Relaxed structures: I4/mmm Gd2BiO2(101) on P21/c La2SiO5(100)

4 cells of Gd2BiO2(101) on 2 of La2SiO5(100), with [010] along [010]; the film is strained by −0.2% and −3.4% in the plane and +2.8% along its normal. The learned potential PET-MAD placed the film on the substrate, for up to three pairs of terminations. DFT then relaxed up to 6 Å on each side of the interface, with the rest of the substrate held and the rest of the film rigid, and the same atoms of each slab alone.

The strained slab of I4/mmm Gd2BiO2(101) alone (16 Bi, 32 Gd and 32 O atoms), relaxed in r2SCAN+rVV10:
80
Lattice="0 7.5015 0 -14.0234 0 0 0 0 26.88" pbc="T T F"
Gd -5.816 0.826 6.625
Gd -12.828 2.701 6.625
Gd -5.816 4.577 6.625
Gd -12.828 6.452 6.625
O -11.776 0.826 6.676
O -4.765 2.701 6.676
O -11.776 4.576 6.676
O -4.765 6.452 6.676
Bi -1.427 0.825 7.584
Bi -8.439 2.7 7.584
Bi -1.427 4.576 7.584
Bi -8.439 6.451 7.584
O -5.175 0.826 8.669
O -12.187 2.701 8.669
O -5.175 4.576 8.669
O -12.187 6.452 8.669
Gd -11.042 0.826 8.897
Gd -4.03 2.701 8.897
Gd -11.042 4.577 8.897
Gd -4.03 6.452 8.897
Gd -6.78 0.826 10.285
Gd -13.791 2.701 10.285
Gd -6.78 4.577 10.285
Gd -13.791 6.452 10.285
O -12.61 0.826 10.565
O -5.599 2.702 10.565
O -12.61 4.577 10.565
O -5.599 6.452 10.565
Bi -2.45 0.833 11.634
Bi -9.461 2.709 11.634
Bi -2.45 4.584 11.634
Bi -9.461 6.46 11.634
O -6.225 0.835 12.466
O -13.237 2.71 12.466
O -6.225 4.585 12.466
O -13.237 6.461 12.466
Gd -12.12 0.798 12.798
Gd -5.108 2.674 12.798
Gd -12.12 4.549 12.798
Gd -5.108 6.424 12.798
Gd -7.784 0.896 14.085
Gd -0.772 2.772 14.085
Gd -7.784 4.647 14.085
Gd -0.772 6.522 14.085
O -13.677 0.861 14.416
O -6.666 2.736 14.416
O -13.677 4.612 14.416
O -6.666 6.487 14.416
Bi -3.478 0.845 15.363
Bi -10.489 2.72 15.363
Bi -3.478 4.596 15.363
Bi -10.489 6.471 15.363
O -7.299 0.867 16.284
O -0.288 2.743 16.284
O -7.299 4.618 16.284
O -0.288 6.493 16.284
Gd -13.141 0.869 16.542
Gd -6.129 2.745 16.542
Gd -13.141 4.62 16.542
Gd -6.129 6.495 16.542
Gd -8.768 0.867 17.989
Gd -1.757 2.743 17.989
Gd -8.768 4.618 17.989
Gd -1.757 6.493 17.989
O -0.648 0.867 18.182
O -7.66 2.742 18.182
O -0.648 4.617 18.182
O -7.66 6.493 18.182
Bi -4.375 0.864 18.978
Bi -11.386 2.739 18.978
Bi -4.375 4.615 18.978
Bi -11.386 6.49 18.978
Gd -13.921 0.866 20.147
Gd -6.91 2.741 20.147
Gd -13.921 4.617 20.147
Gd -6.91 6.492 20.147
O -7.934 0.866 20.175
O -0.922 2.741 20.175
O -7.934 4.617 20.175
O -0.922 6.492 20.175

The interface (16 Bi, 32 Gd, 48 La, 152 O and 24 Si atoms), relaxed in r2SCAN+rVV10:
272
Lattice="0 7.5015 0 -14.0234 0 0 0 0 53.76" pbc="T T F"
O -8.642 4.184 6.713
O -1.63 4.184 6.713
La -10.946 4.416 6.731
La -3.935 4.416 6.731
La -7.441 6.833 6.73
La -0.429 6.833 6.73
O -12.148 7.061 6.71
O -5.136 7.061 6.71
O -7.329 1.685 6.763
O -0.318 1.685 6.763
O -10.835 2.057 6.753
O -3.823 2.057 6.753
Si -11.028 0.573 7.343
Si -4.016 0.573 7.343
Si -7.521 3.172 7.347
Si -0.51 3.172 7.347
O -13.211 4.177 7.38
O -6.2 4.177 7.38
O -9.707 7.069 7.379
O -2.695 7.069 7.379
O -11.273 0.82 8.985
O -4.261 0.82 8.985
O -7.767 2.931 8.99
O -0.756 2.931 8.99
O -10.892 4.634 8.982
O -3.881 4.634 8.982
O -7.386 6.611 8.982
O -0.374 6.611 8.982
La -13.231 4.695 9.866
La -6.219 4.695 9.866
La -9.725 6.557 9.864
La -2.714 6.557 9.864
La -13.505 1.007 10.109
La -6.493 1.007 10.109
La -9.999 2.742 10.112
La -2.987 2.742 10.112
O -8.762 0.927 10.994
O -1.751 0.927 10.994
O -12.268 2.817 10.996
O -5.256 2.817 10.996
O -8.498 4.762 11.063
O -1.486 4.762 11.063
O -12.003 6.491 11.063
O -4.991 6.491 11.063
O -13.409 0.531 12.575
O -6.398 0.531 12.575
O -9.903 3.22 12.575
O -2.892 3.22 12.575
Si -8.691 4.335 12.626
Si -1.679 4.335 12.626
Si -12.196 6.917 12.626
Si -5.185 6.917 12.626
O -10.931 0.281 13.204
O -3.919 0.281 13.204
O -7.425 3.47 13.204
O -0.413 3.47 13.204
La -8.595 1.155 13.422
La -1.583 1.155 13.422
La -12.101 2.596 13.422
La -5.089 2.596 13.422
O -12.435 5.646 13.582
O -8.929 5.607 13.582
O -5.423 5.646 13.582
O -1.917 5.607 13.582
O -13.738 1.856 15.212
O -10.232 1.895 15.212
O -6.726 1.856 15.212
O -3.22 1.895 15.212
La -7.06 4.905 15.372
La -0.048 4.905 15.372
La -10.566 6.347 15.372
La -3.554 6.347 15.372
O -11.736 4.032 15.589
O -4.724 4.032 15.589
O -8.23 7.221 15.589
O -1.218 7.221 15.589
Si -13.976 0.585 16.167
Si -6.964 0.585 16.167
Si -10.47 3.166 16.167
Si -3.459 3.166 16.167
O -9.257 4.281 16.218
O -2.246 4.281 16.218
O -12.763 6.971 16.218
O -5.751 6.971 16.218
O -7.161 0.994 17.744
O -0.149 0.994 17.744
O -10.667 2.757 17.744
O -3.655 2.757 17.744
O -13.908 4.699 17.8
O -6.896 4.699 17.8
O -10.402 6.553 17.8
O -3.39 6.553 17.8
La -9.161 4.686 18.692
La -2.149 4.686 18.692
La -12.667 6.566 18.692
La -5.655 6.566 18.692
La -9.456 0.935 18.895
La -2.444 0.935 18.895
La -12.962 2.816 18.895
La -5.95 2.816 18.895
O -11.721 0.948 19.788
O -4.709 0.948 19.788
O -8.215 2.802 19.788
O -1.203 2.802 19.788
O -11.456 4.744 19.843
O -4.444 4.744 19.843
O -7.95 6.508 19.843
O -0.938 6.508 19.843
O -9.36 0.531 21.369
O -2.348 0.531 21.369
O -12.865 3.22 21.369
O -5.854 3.22 21.369
Si -11.652 4.335 21.42
Si -4.641 4.335 21.42
Si -8.147 6.917 21.42
Si -1.135 6.917 21.42
O -13.893 0.281 21.998
O -6.881 0.281 21.998
O -10.387 3.47 21.998
O -3.375 3.47 21.998
La -11.557 1.155 22.216
La -4.545 1.155 22.216
La -8.051 2.596 22.216
La -1.04 2.596 22.216
O -11.891 5.607 22.375
O -8.385 5.646 22.375
O -4.879 5.607 22.375
O -1.373 5.646 22.375
O -13.194 1.895 24.006
O -9.688 1.856 24.006
O -6.182 1.895 24.006
O -2.676 1.856 24.006
La -10.022 4.905 24.166
La -3.01 4.905 24.166
La -13.528 6.347 24.166
La -6.516 6.347 24.166
O -7.686 4.032 24.383
O -0.674 4.032 24.383
O -11.192 7.221 24.383
O -4.18 7.221 24.383
Si -9.926 0.585 24.961
Si -2.915 0.585 24.961
Si -13.432 3.166 24.961
Si -6.421 3.166 24.961
O -12.219 4.281 25.012
O -5.208 4.281 25.012
O -8.713 6.971 25.012
O -1.702 6.971 25.012
O -10.136 1.006 26.52
O -3.112 0.994 26.537
O -6.604 2.723 26.521
O -13.63 2.784 26.55
O -9.916 4.7 26.616
O -2.855 4.692 26.593
O -13.362 6.546 26.632
O -6.328 6.564 26.598
La -5.142 4.687 27.485
La -8.613 6.496 27.459
La -1.624 6.534 27.466
La -12.139 4.747 27.588
La -5.368 0.935 27.698
La -12.374 0.96 27.71
La -8.962 2.806 27.685
La -1.922 2.836 27.725
O -7.697 0.933 28.522
O -0.67 0.934 28.522
O -7.466 4.541 28.479
O -11.206 2.83 28.619
O -4.189 2.823 28.569
O -0.463 4.726 28.733
O -3.907 6.545 28.684
O -10.745 6.774 28.657
Si -7.617 4.356 30.131
O -12.376 0.463 30.223
O -5.346 0.475 30.275
O -1.932 3.204 30.258
O -8.893 3.305 30.309
Si -0.691 4.308 30.323
Si -11.134 6.867 30.271
Si -4.032 6.959 30.284
O -11.502 5.35 30.65
O -7.788 5.881 30.622
O -2.858 0.497 30.737
La -7.633 0.736 30.738
O -6.373 3.455 30.658
La -0.589 0.969 30.783
O -13.524 3.273 30.784
La -4.206 2.859 31.008
La -11.205 3.069 31.043
O -10.016 0.16 31.197
O -4.053 5.612 31.185
O -1.036 5.616 31.202
Gd -2.63 5.687 32.958
O -3.452 3.549 33.319
O -10.495 2.149 33.438
Gd -9.67 0.005 33.499
O -3.309 0.179 33.606
O -10.406 5.481 33.648
Bi -6.738 5.799 33.667
Bi -6.75 1.778 33.81
Bi -13.822 3.958 33.8
Bi -13.729 7.344 33.824
Gd -2.179 1.915 34.138
Gd -9.178 3.795 34.127
Gd -11.753 1.944 35.423
Gd -4.69 3.822 35.353
Gd -4.597 7.478 35.394
Gd -11.682 5.633 35.478
O -3.439 5.593 35.535
O -10.536 0.078 35.587
O -3.535 1.95 35.765
O -10.511 3.749 35.804
Bi -7.335 5.675 36.621
Bi -0.343 0.052 36.728
Bi -7.35 1.886 36.723
Bi -0.333 3.77 36.735
O -4.071 0.017 37.6
O -11.108 1.903 37.607
O -4.125 3.789 37.576
O -11.067 5.664 37.633
Gd -9.961 0.049 37.837
Gd -2.951 5.633 37.791
Gd -2.954 1.92 37.922
Gd -9.933 3.773 37.954
Gd -5.663 0.058 39.192
Gd -12.675 1.934 39.192
Gd -5.663 3.809 39.192
Gd -12.675 5.684 39.192
O -11.557 0.023 39.523
O -4.545 1.899 39.523
O -11.557 3.774 39.523
O -4.545 5.649 39.523
Bi -1.357 0.007 40.469
Bi -8.369 1.883 40.469
Bi -1.357 3.758 40.469
Bi -8.369 5.633 40.469
O -12.186 1.872 41.409
O -5.174 3.748 41.409
O -12.186 5.623 41.409
O -5.174 7.499 41.409
Gd -4.057 1.836 41.741
Gd -11.069 3.711 41.741
Gd -4.057 5.587 41.741
Gd -11.069 7.462 41.741
Gd -13.846 1.866 42.859
Gd -6.834 3.741 42.859
Gd -13.846 5.617 42.859
Gd -6.834 7.492 42.859
O -5.733 1.865 43.286
O -12.744 3.74 43.286
O -5.733 5.615 43.286
O -12.744 7.491 43.286
Bi -9.628 1.853 44.531
Bi -2.617 3.729 44.531
Bi -9.628 5.604 44.531
Bi -2.617 7.479 44.531
O -13.366 1.863 45.123
O -6.355 3.738 45.123
O -13.366 5.613 45.123
O -6.355 7.489 45.123
Gd -5.276 1.863 45.416
Gd -12.288 3.738 45.416
Gd -5.276 5.614 45.416
Gd -12.288 7.489 45.416
Gd -0.823 1.866 46.619
Gd -7.835 3.741 46.619
Gd -0.823 5.617 46.619
Gd -7.835 7.492 46.619
O -6.854 1.865 47.093
O -13.865 3.74 47.093
O -6.854 5.615 47.093
O -13.865 7.491 47.093

The strained slab of I4/mmm Gd2BiO2(101) alone (16 Bi, 32 Gd and 32 O atoms), relaxed in r2SCAN+rVV10:
80
Lattice="0 7.5015 0 -14.0234 0 0 0 0 26.88" pbc="T T F"
Bi -13.625 0.036 6.704
Bi -6.613 1.911 6.703
Bi -13.625 3.787 6.704
Bi -6.613 5.662 6.704
O -3.302 0.037 6.754
O -10.314 1.912 6.754
O -3.302 3.788 6.754
O -10.314 5.663 6.754
Gd -9.273 0.037 7.045
Gd -2.261 1.912 7.045
Gd -9.273 3.788 7.045
Gd -2.261 5.663 7.045
Gd -4.681 0.036 8.523
Gd -11.693 1.912 8.523
Gd -4.681 3.787 8.523
Gd -11.693 5.663 8.523
O -10.508 0.037 8.838
O -3.496 1.912 8.838
O -10.508 3.787 8.838
O -3.496 5.663 8.838
Bi -0.36 0.038 9.64
Bi -7.372 1.914 9.64
Bi -0.36 3.789 9.64
Bi -7.372 5.664 9.64
O -4.111 0.036 10.728
O -11.122 1.911 10.728
O -4.111 3.787 10.728
O -11.122 5.662 10.728
Gd -9.976 0.037 11.007
Gd -2.965 1.912 11.007
Gd -9.976 3.787 11.007
Gd -2.965 5.663 11.007
Gd -5.716 0.065 12.278
Gd -12.728 1.94 12.278
Gd -5.716 3.815 12.278
Gd -12.728 5.691 12.278
O -11.61 0.029 12.609
O -4.598 1.905 12.609
O -11.61 3.78 12.609
O -4.598 5.655 12.609
Bi -1.41 0.013 13.555
Bi -8.422 1.889 13.555
Bi -1.41 3.764 13.555
Bi -8.422 5.64 13.555
O -5.227 0.003 14.495
O -12.239 1.878 14.495
O -5.227 3.754 14.495
O -12.239 5.629 14.495
Gd -4.11 1.842 14.827
Gd -11.122 3.717 14.827
Gd -4.11 5.593 14.827
Gd -11.122 7.468 14.827
Gd -13.899 1.872 15.945
Gd -6.887 3.747 15.945
Gd -13.899 5.623 15.945
Gd -6.887 7.498 15.945
O -5.786 1.871 16.372
O -12.797 3.746 16.372
O -5.786 5.622 16.372
O -12.797 7.497 16.372
Bi -9.681 1.859 17.617
Bi -2.67 3.735 17.617
Bi -9.681 5.61 17.617
Bi -2.67 7.486 17.617
O -13.419 1.869 18.209
O -6.408 3.744 18.209
O -13.419 5.619 18.209
O -6.408 7.495 18.209
Gd -5.329 1.869 18.502
Gd -12.341 3.744 18.502
Gd -5.329 5.62 18.502
Gd -12.341 7.495 18.502
Gd -0.876 1.872 19.705
Gd -7.888 3.747 19.705
Gd -0.876 5.623 19.705
Gd -7.888 7.498 19.705
O -6.906 1.871 20.178
O -13.918 3.746 20.178
O -6.906 5.621 20.178
O -13.918 7.497 20.178

The strained slab of I4/mmm Gd2BiO2(101) alone (16 Bi, 32 Gd and 32 O atoms), relaxed in r2SCAN+rVV10:
80
Lattice="0 7.5015 0 -14.0234 0 0 0 0 26.88" pbc="T T F"
O -8.404 1.717 6.669
O -1.392 3.592 6.669
O -8.404 5.468 6.668
O -1.392 7.343 6.668
Gd -2.423 1.717 7.172
Gd -9.434 3.592 7.172
Gd -2.423 5.468 7.172
Gd -9.435 7.343 7.172
Gd -6.791 1.717 8.352
Gd -13.802 3.592 8.352
Gd -6.791 5.467 8.352
Gd -13.802 7.343 8.352
O -0.903 1.717 8.656
O -7.915 3.592 8.656
O -0.903 5.468 8.656
O -7.915 7.343 8.656
Bi -11.197 1.717 9.237
Bi -4.185 3.593 9.236
Bi -11.196 5.468 9.237
Bi -4.185 7.343 9.238
O -7.32 1.717 10.493
O -0.309 3.592 10.493
O -7.32 5.467 10.493
O -0.309 7.343 10.493
Gd -1.454 1.717 10.889
Gd -8.466 3.592 10.889
Gd -1.454 5.468 10.889
Gd -8.466 7.343 10.889
Gd -5.647 1.746 12.046
Gd -12.659 3.622 12.046
Gd -5.647 5.497 12.046
Gd -12.659 7.372 12.046
O -13.777 1.711 12.377
O -6.766 3.587 12.377
O -13.777 5.462 12.377
O -6.766 7.337 12.377
Bi -9.954 1.695 13.323
Bi -2.942 3.571 13.323
Bi -9.954 5.446 13.323
Bi -2.942 7.321 13.323
O -6.136 1.685 14.263
O -13.148 3.56 14.263
O -6.136 5.436 14.263
O -13.148 7.311 14.263
Gd -0.242 1.649 14.595
Gd -7.254 3.524 14.595
Gd -0.242 5.399 14.595
Gd -7.254 7.275 14.595
Gd -4.55 1.677 15.812
Gd -11.562 3.552 15.812
Gd -4.55 5.428 15.812
Gd -11.562 7.303 15.812
O -12.669 1.678 16.147
O -5.657 3.553 16.147
O -12.669 5.429 16.147
O -5.657 7.304 16.147
Bi -8.907 1.678 17.134
Bi -1.895 3.553 17.134
Bi -8.907 5.428 17.134
Bi -1.895 7.304 17.134
O -5.028 1.677 18.007
O -12.04 3.552 18.007
O -5.028 5.427 18.007
O -12.04 7.303 18.007
Gd -13.166 1.675 18.331
Gd -6.154 3.55 18.331
Gd -13.166 5.426 18.331
Gd -6.154 7.301 18.331
Gd -3.747 1.677 19.748
Gd -10.759 3.552 19.748
Gd -3.747 5.428 19.748
Gd -10.759 7.303 19.748
O -11.766 1.676 20.039
O -4.754 3.552 20.039
O -11.766 5.427 20.039
O -4.754 7.302 20.039
Bi -8.1 1.671 20.185
Bi -1.088 3.546 20.185
Bi -8.1 5.421 20.185
Bi -1.088 7.297 20.185
